Relaxed surfaces of SnNb2 (P42/mnm)

Miller indices refer to the conventional cell with roughly a = 10.3 Å, c = 5.4 Å. A slab's termination, or an adsorbate's site, needn't be the most stable one. Unless it was free, the lattice is the bulk crystal's, which may come from another functional.

A (110) slab (40 Nb and 20 Sn atoms), relaxed in RPBE with the first 22 atoms held:
60
Lattice="5.3145 0 0 0 14.8805 0 0 0 28.1155" pbc="T T F"
Nb 0 2.473 11.784
Nb 0 12.408 11.784
Nb 1.349 7.44 12.158
Nb 3.966 7.44 12.158
Sn 2.657 1.545 12.286
Sn 2.657 13.336 12.286
Nb 2.657 4.394 12.358
Nb 2.657 10.486 12.358
Nb 0 0 13.179
Sn 0 4.896 13.285
Sn 0 9.985 13.285
Sn 2.657 0 14.83
Nb 1.309 2.672 14.83
Nb 4.006 2.672 14.83
Nb 2.657 5.789 14.83
Sn 0 7.44 14.83
Nb 2.657 9.092 14.83
Nb 1.309 12.209 14.83
Nb 4.006 12.209 14.83
Sn 0 4.896 16.375
Sn 0 9.985 16.375
Nb 0 0 16.482
Sn 0 0 6.901
Sn 2.657 7.44 7.019
Nb 1.317 4.857 7.735
Nb 3.998 4.857 7.735
Nb 1.317 10.023 7.735
Nb 3.998 10.023 7.735
Nb 2.657 1.327 7.792
Nb 2.657 13.554 7.792
Sn 0 2.415 8.735
Sn 0 12.466 8.735
Nb 0 7.44 8.971
Nb 2.657 3.097 9.849
Nb 2.657 11.784 9.849
Nb 1.343 0 10.034
Nb 3.972 0 10.034
Sn 2.657 5.988 9.973
Sn 2.657 8.893 9.973
Nb 0 4.907 10.415
Nb 0 9.973 10.415
Sn 2.657 1.587 17.285
Sn 2.657 13.294 17.285
Nb 2.657 4.438 17.41
Nb 2.657 10.443 17.41
Nb 1.352 7.44 17.577
Nb 3.962 7.44 17.577
Nb 0 2.46 17.856
Nb 0 12.42 17.856
Nb 0 4.788 19.261
Nb 0 10.093 19.261
Nb 1.293 0 19.363
Nb 4.022 0 19.363
Nb 2.657 2.907 19.749
Nb 2.657 11.974 19.749
Sn 2.657 5.896 20.046
Nb 0 7.44 20.032
Sn 2.657 8.985 20.046
Sn 0 2.262 20.824
Sn 0 12.619 20.824

A (110) slab (40 Nb and 20 Sn atoms), relaxed in RPBE with the first 30 atoms held:
60
Lattice="5.3145 0 0 0 14.8805 0 0 0 28.1155" pbc="T T F"
Sn 0 0 5.651
Sn 2.657 7.44 5.769
Nb 2.657 1.327 6.542
Nb 1.317 4.857 6.485
Nb 3.998 4.857 6.485
Nb 1.317 10.023 6.485
Nb 3.998 10.023 6.485
Nb 2.657 13.554 6.542
Sn 0 2.415 7.485
Sn 0 12.466 7.485
Nb 0 7.44 7.721
Nb 2.657 3.097 8.599
Nb 2.657 11.784 8.599
Sn 2.657 5.988 8.723
Sn 2.657 8.893 8.723
Nb 1.343 0 8.784
Nb 3.972 0 8.784
Nb 0 4.907 9.165
Nb 0 9.973 9.165
Nb 0 2.473 10.534
Nb 0 12.408 10.534
Nb 1.349 7.44 10.908
Nb 3.966 7.44 10.908
Sn 2.657 1.545 11.036
Sn 2.657 13.336 11.036
Nb 2.657 4.394 11.108
Nb 2.657 10.486 11.108
Nb 0 0 11.929
Sn 0 4.896 12.035
Sn 0 9.985 12.035
Sn 2.657 0 13.522
Nb 1.311 2.706 13.551
Nb 4.003 2.706 13.551
Nb 2.657 5.813 13.567
Sn 0 7.44 13.592
Nb 2.657 9.068 13.567
Nb 1.311 12.175 13.551
Nb 4.003 12.175 13.551
Nb 0 0 15.128
Sn 0 4.91 15.147
Sn 0 9.97 15.147
Sn 2.657 1.587 15.989
Sn 2.657 13.294 15.989
Nb 2.657 4.44 16.152
Nb 2.657 10.441 16.152
Nb 1.352 7.44 16.339
Nb 3.963 7.44 16.339
Nb 0 2.45 16.575
Nb 0 12.431 16.575
Nb 0 4.778 18.014
Nb 0 10.102 18.014
Nb 1.291 0 18.065
Nb 4.023 0 18.065
Nb 2.657 2.893 18.47
Nb 2.657 11.987 18.47
Sn 2.657 5.887 18.796
Nb 0 7.44 18.788
Sn 2.657 8.993 18.796
Sn 0 2.246 19.546
Sn 0 12.635 19.546

A (110) slab (40 Nb and 20 Sn atoms), relaxed in RPBE with the first 30 atoms held:
60
Lattice="5.3145 0 0 0 14.8805 0 0 0 28.1155" pbc="T T F"
Sn 0 2.262 6.042
Sn 0 12.619 6.042
Sn 2.657 5.896 6.82
Nb 0 7.44 6.833
Sn 2.657 8.985 6.82
Nb 2.657 2.907 7.116
Nb 2.657 11.974 7.116
Nb 1.293 0 7.502
Nb 4.022 0 7.502
Nb 0 4.788 7.605
Nb 0 10.093 7.605
Nb 0 2.46 9.009
Nb 0 12.42 9.009
Nb 1.352 7.44 9.288
Nb 3.962 7.44 9.288
Nb 2.657 4.438 9.455
Nb 2.657 10.443 9.455
Sn 2.657 1.587 9.581
Sn 2.657 13.294 9.581
Nb 0 0 10.384
Sn 0 4.896 10.49
Sn 0 9.985 10.49
Sn 2.657 0 12.035
Nb 1.309 2.672 12.035
Nb 4.006 2.672 12.035
Nb 2.657 5.789 12.035
Sn 0 7.44 12.035
Nb 2.657 9.092 12.035
Nb 1.309 12.209 12.035
Nb 4.006 12.209 12.035
Nb 0 0 13.616
Sn 0 4.868 13.591
Sn 0 10.013 13.591
Nb 2.657 4.367 14.442
Nb 2.657 10.514 14.442
Sn 2.657 1.535 14.596
Nb 1.349 7.44 14.578
Nb 3.966 7.44 14.578
Sn 2.657 13.346 14.596
Nb 0 2.433 15.132
Nb 0 12.447 15.132
Nb 0 4.902 16.441
Nb 0 9.978 16.441
Nb 1.34 0 16.848
Nb 3.974 0 16.848
Sn 2.657 5.993 16.806
Sn 2.657 8.887 16.806
Nb 2.657 3.104 17.012
Nb 2.657 11.777 17.012
Nb 0 7.44 17.843
Sn 0 2.418 18.155
Sn 0 12.463 18.155
Nb 2.657 1.327 19.08
Nb 1.329 4.877 19.082
Nb 3.985 4.877 19.082
Nb 1.329 10.004 19.082
Nb 3.985 10.004 19.082
Nb 2.657 13.553 19.08
Sn 2.657 7.44 19.792
Sn 0 0 19.974

A (110) slab with H added as an adsorbate (1 H, 80 Nb and 40 Sn atoms), relaxed in RPBE with the first 60 atoms held:
121
Lattice="10.629 0 0 0 14.8805 0 0 0 28.1155" pbc="T T F"
Sn 0 2.262 6.042
Sn 5.314 2.262 6.042
Sn 0 12.619 6.042
Sn 5.314 12.619 6.042
Sn 2.657 5.896 6.82
Sn 7.972 5.896 6.82
Nb 0 7.44 6.833
Nb 5.314 7.44 6.833
Sn 2.657 8.985 6.82
Sn 7.972 8.985 6.82
Nb 2.657 2.907 7.116
Nb 7.972 2.907 7.116
Nb 2.657 11.974 7.116
Nb 7.972 11.974 7.116
Nb 1.293 0 7.502
Nb 4.022 0 7.502
Nb 6.607 0 7.502
Nb 9.336 0 7.502
Nb 0 4.788 7.605
Nb 5.314 4.788 7.605
Nb 0 10.093 7.605
Nb 5.314 10.093 7.605
Nb 0 2.46 9.009
Nb 5.314 2.46 9.009
Nb 0 12.42 9.009
Nb 5.314 12.42 9.009
Nb 1.352 7.44 9.288
Nb 3.962 7.44 9.288
Nb 6.667 7.44 9.288
Nb 9.277 7.44 9.288
Nb 2.657 4.438 9.455
Nb 7.972 4.438 9.455
Nb 2.657 10.443 9.455
Nb 7.972 10.443 9.455
Sn 2.657 1.587 9.581
Sn 7.972 1.587 9.581
Sn 2.657 13.294 9.581
Sn 7.972 13.294 9.581
Nb 0 0 10.384
Nb 5.314 0 10.384
Sn 0 4.896 10.49
Sn 5.314 4.896 10.49
Sn 0 9.985 10.49
Sn 5.314 9.985 10.49
Sn 2.657 0 12.035
Sn 7.972 0 12.035
Nb 1.309 2.672 12.035
Nb 4.006 2.672 12.035
Nb 6.623 2.672 12.035
Nb 9.32 2.672 12.035
Nb 2.657 5.789 12.035
Nb 7.972 5.789 12.035
Sn 0 7.44 12.035
Sn 5.314 7.44 12.035
Nb 2.657 9.092 12.035
Nb 7.972 9.092 12.035
Nb 1.309 12.209 12.035
Nb 4.006 12.209 12.035
Nb 6.623 12.209 12.035
Nb 9.32 12.209 12.035
Sn 0 4.867 13.586
Sn 5.314 4.872 13.588
Sn 0 10.011 13.594
Sn 5.314 10.016 13.581
Nb 0 14.876 13.61
Nb 5.314 14.878 13.613
Nb 2.658 4.37 14.442
Nb 7.971 4.37 14.442
Nb 2.658 10.502 14.447
Nb 7.971 10.502 14.447
Sn 2.658 1.534 14.594
Sn 7.971 1.534 14.594
Nb 1.347 7.441 14.587
Nb 3.966 7.448 14.588
Nb 6.663 7.448 14.588
Nb 9.282 7.441 14.587
Sn 2.656 13.337 14.596
Sn 7.973 13.337 14.596
Nb 0 2.434 15.126
Nb 5.314 2.437 15.122
Nb 0 12.439 15.125
Nb 5.314 12.444 15.128
Nb 0 4.896 16.432
Nb 5.314 4.901 16.437
Nb 0 9.957 16.445
Nb 5.314 9.98 16.425
Nb 1.339 -0.001 16.836
Nb 9.29 -0.001 16.836
Sn 2.659 5.991 16.81
Sn 7.97 5.991 16.81
Sn 2.659 8.89 16.824
Sn 7.97 8.89 16.824
Nb 3.973 14.874 16.841
Nb 6.656 14.874 16.841
Nb 2.656 3.101 17.009
Nb 7.973 3.101 17.009
Nb 2.669 11.776 17.015
Nb 7.96 11.776 17.015
Nb 0 7.411 17.841
Nb 5.314 7.454 17.834
Sn 0 2.411 18.15
Sn 5.314 2.406 18.142
Sn 0 12.457 18.134
Sn 5.314 12.455 18.157
Nb 2.655 1.319 19.074
Nb 7.974 1.319 19.074
Nb 1.32 4.871 19.085
Nb 3.997 4.863 19.081
Nb 6.632 4.863 19.081
Nb 9.309 4.871 19.085
Nb 1.277 9.989 19.127
Nb 3.999 9.986 19.088
Nb 6.63 9.986 19.088
Nb 9.352 9.989 19.127
Nb 2.658 13.557 19.07
Nb 7.971 13.557 19.07
Sn 2.674 7.425 19.789
Sn 7.955 7.425 19.789
Sn 0 14.867 19.973
Sn 5.314 14.877 19.973
H 0 10.252 20.597

A (110) slab with H added as an adsorbate (1 H, 80 Nb and 40 Sn atoms), relaxed in RPBE with the first 60 atoms held:
121
Lattice="10.629 0 0 0 14.8805 0 0 0 28.1155" pbc="T T F"
Sn 0 0 5.651
Sn 5.314 0 5.651
Sn 2.657 7.44 5.769
Sn 7.972 7.44 5.769
Nb 2.657 1.327 6.542
Nb 7.972 1.327 6.542
Nb 1.317 4.857 6.485
Nb 3.998 4.857 6.485
Nb 6.631 4.857 6.485
Nb 9.312 4.857 6.485
Nb 1.317 10.023 6.485
Nb 3.998 10.023 6.485
Nb 6.631 10.023 6.485
Nb 9.312 10.023 6.485
Nb 2.657 13.554 6.542
Nb 7.972 13.554 6.542
Sn 0 2.415 7.485
Sn 5.314 2.415 7.485
Sn 0 12.466 7.485
Sn 5.314 12.466 7.485
Nb 0 7.44 7.721
Nb 5.314 7.44 7.721
Nb 2.657 3.097 8.599
Nb 7.972 3.097 8.599
Nb 2.657 11.784 8.599
Nb 7.972 11.784 8.599
Sn 2.657 5.988 8.723
Sn 7.972 5.988 8.723
Sn 2.657 8.893 8.723
Sn 7.972 8.893 8.723
Nb 1.343 0 8.784
Nb 3.972 0 8.784
Nb 6.657 0 8.784
Nb 9.286 0 8.784
Nb 0 4.907 9.165
Nb 5.314 4.907 9.165
Nb 0 9.973 9.165
Nb 5.314 9.973 9.165
Nb 0 2.473 10.534
Nb 5.314 2.473 10.534
Nb 0 12.408 10.534
Nb 5.314 12.408 10.534
Nb 1.349 7.44 10.908
Nb 3.966 7.44 10.908
Nb 6.663 7.44 10.908
Nb 9.28 7.44 10.908
Sn 2.657 1.545 11.036
Sn 7.972 1.545 11.036
Sn 2.657 13.336 11.036
Sn 7.972 13.336 11.036
Nb 2.657 4.394 11.108
Nb 7.972 4.394 11.108
Nb 2.657 10.486 11.108
Nb 7.972 10.486 11.108
Nb 0 0 11.929
Nb 5.314 0 11.929
Sn 0 4.896 12.035
Sn 5.314 4.896 12.035
Sn 0 9.985 12.035
Sn 5.314 9.985 12.035
Sn 2.657 -0.001 13.522
Sn 7.972 0.001 13.523
Nb 6.625 2.708 13.545
Nb 9.319 2.708 13.545
Nb 6.625 12.174 13.543
Nb 9.319 12.174 13.543
Nb 1.31 2.7 13.55
Nb 4.004 2.7 13.55
Nb 2.657 5.813 13.573
Nb 7.972 5.807 13.569
Sn 0 7.438 13.593
Sn 5.315 7.438 13.593
Nb 2.657 9.066 13.566
Nb 7.972 9.071 13.567
Nb 1.31 12.18 13.553
Nb 4.005 12.18 13.553
Sn 0.007 4.907 15.147
Sn 5.308 4.907 15.147
Sn 0.004 9.969 15.142
Sn 5.31 9.969 15.142
Nb 0.016 0.002 15.157
Nb 5.298 0.002 15.157
Sn 2.657 1.597 15.984
Sn 7.972 1.599 15.982
Sn 2.657 13.296 15.988
Sn 7.972 13.284 15.981
Nb 7.972 4.455 16.15
Nb 7.972 10.429 16.148
Nb 2.657 4.445 16.17
Nb 2.657 10.446 16.151
Nb 1.355 7.439 16.345
Nb 3.96 7.439 16.345
Nb 6.667 7.442 16.338
Nb 9.277 7.442 16.338
Nb 0.002 2.45 16.585
Nb 5.313 2.45 16.585
Nb 5.317 12.428 16.574
Nb 10.627 12.428 16.574
Nb 0.005 4.79 18.017
Nb 5.31 4.79 18.017
Nb 5.319 10.103 18.01
Nb 10.625 10.103 18.01
Nb 1.266 0.006 18.056
Nb 4.049 0.006 18.056
Nb 6.637 0 18.072
Nb 9.306 0 18.072
Nb 2.657 2.84 18.514
Nb 7.972 2.921 18.457
Nb 2.657 12.007 18.472
Nb 7.972 11.985 18.468
Sn 2.657 5.879 18.814
Sn 7.972 5.901 18.798
Nb 0.007 7.447 18.794
Nb 5.308 7.447 18.794
Sn 2.657 9.004 18.794
Sn 7.972 8.993 18.802
H 2.657 0.955 19.172
Sn 5.368 2.274 19.546
Sn 10.576 2.274 19.546
Sn 5.32 12.642 19.536
Sn 10.623 12.642 19.536

A (110) slab (80 Nb and 40 Sn atoms), relaxed in RPBE with the first 60 atoms held:
120
Lattice="10.629 0 0 0 14.8805 0 0 0 28.1155" pbc="T T F"
Sn 0 2.262 6.042
Sn 5.314 2.262 6.042
Sn 0 12.619 6.042
Sn 5.314 12.619 6.042
Sn 2.657 5.896 6.82
Sn 7.972 5.896 6.82
Nb 0 7.44 6.833
Nb 5.314 7.44 6.833
Sn 2.657 8.985 6.82
Sn 7.972 8.985 6.82
Nb 2.657 2.907 7.116
Nb 7.972 2.907 7.116
Nb 2.657 11.974 7.116
Nb 7.972 11.974 7.116
Nb 1.293 0 7.502
Nb 4.022 0 7.502
Nb 6.607 0 7.502
Nb 9.336 0 7.502
Nb 0 4.788 7.605
Nb 5.314 4.788 7.605
Nb 0 10.093 7.605
Nb 5.314 10.093 7.605
Nb 0 2.46 9.009
Nb 5.314 2.46 9.009
Nb 0 12.42 9.009
Nb 5.314 12.42 9.009
Nb 1.352 7.44 9.288
Nb 3.962 7.44 9.288
Nb 6.667 7.44 9.288
Nb 9.277 7.44 9.288
Nb 2.657 4.438 9.455
Nb 7.972 4.438 9.455
Nb 2.657 10.443 9.455
Nb 7.972 10.443 9.455
Sn 2.657 1.587 9.581
Sn 7.972 1.587 9.581
Sn 2.657 13.294 9.581
Sn 7.972 13.294 9.581
Nb 0 0 10.384
Nb 5.314 0 10.384
Sn 0 4.896 10.49
Sn 5.314 4.896 10.49
Sn 0 9.985 10.49
Sn 5.314 9.985 10.49
Sn 2.657 0 12.035
Sn 7.972 0 12.035
Nb 1.309 2.672 12.035
Nb 4.006 2.672 12.035
Nb 6.623 2.672 12.035
Nb 9.32 2.672 12.035
Nb 2.657 5.789 12.035
Nb 7.972 5.789 12.035
Sn 0 7.44 12.035
Sn 5.314 7.44 12.035
Nb 2.657 9.092 12.035
Nb 7.972 9.092 12.035
Nb 1.309 12.209 12.035
Nb 4.006 12.209 12.035
Nb 6.623 12.209 12.035
Nb 9.32 12.209 12.035
Nb 0 0 13.613
Nb 5.314 0 13.614
Sn 0 4.867 13.587
Sn 5.314 4.868 13.587
Sn 0 10.014 13.587
Sn 5.314 10.014 13.588
Nb 2.657 4.372 14.444
Nb 7.972 4.372 14.444
Nb 2.657 10.506 14.445
Nb 7.972 10.506 14.445
Sn 2.658 1.536 14.596
Sn 7.971 1.536 14.596
Nb 1.347 7.441 14.586
Nb 3.967 7.441 14.585
Nb 6.662 7.441 14.585
Nb 9.282 7.441 14.586
Sn 2.658 13.343 14.597
Sn 7.971 13.343 14.597
Nb 0 2.434 15.126
Nb 5.314 2.436 15.126
Nb 0 12.445 15.128
Nb 5.314 12.444 15.13
Nb 0 4.903 16.434
Nb 5.314 4.904 16.436
Nb 0 9.975 16.435
Nb 5.314 9.976 16.436
Nb 1.34 0 16.845
Nb 3.975 0 16.845
Nb 6.654 0 16.845
Nb 9.289 0 16.845
Sn 2.657 5.992 16.812
Sn 7.972 5.992 16.812
Sn 2.657 8.887 16.814
Sn 7.972 8.887 16.814
Nb 2.657 3.103 17.012
Nb 7.972 3.103 17.012
Nb 2.657 11.775 17.014
Nb 7.972 11.775 17.014
Nb 0 7.437 17.84
Nb 5.314 7.442 17.842
Sn 0 2.417 18.148
Sn 5.314 2.417 18.148
Sn 0 12.463 18.153
Sn 5.314 12.462 18.155
Nb 2.657 1.33 19.08
Nb 7.972 1.33 19.08
Nb 1.317 4.878 19.086
Nb 3.997 4.878 19.085
Nb 6.631 4.878 19.085
Nb 9.312 4.878 19.086
Nb 1.315 9.999 19.087
Nb 3.998 9.998 19.087
Nb 6.631 9.998 19.087
Nb 9.314 9.999 19.087
Nb 2.657 13.563 19.071
Nb 7.972 13.563 19.071
Sn 2.657 7.439 19.794
Sn 7.972 7.439 19.794
Sn 0 0.005 19.974
Sn 5.314 0.004 19.975
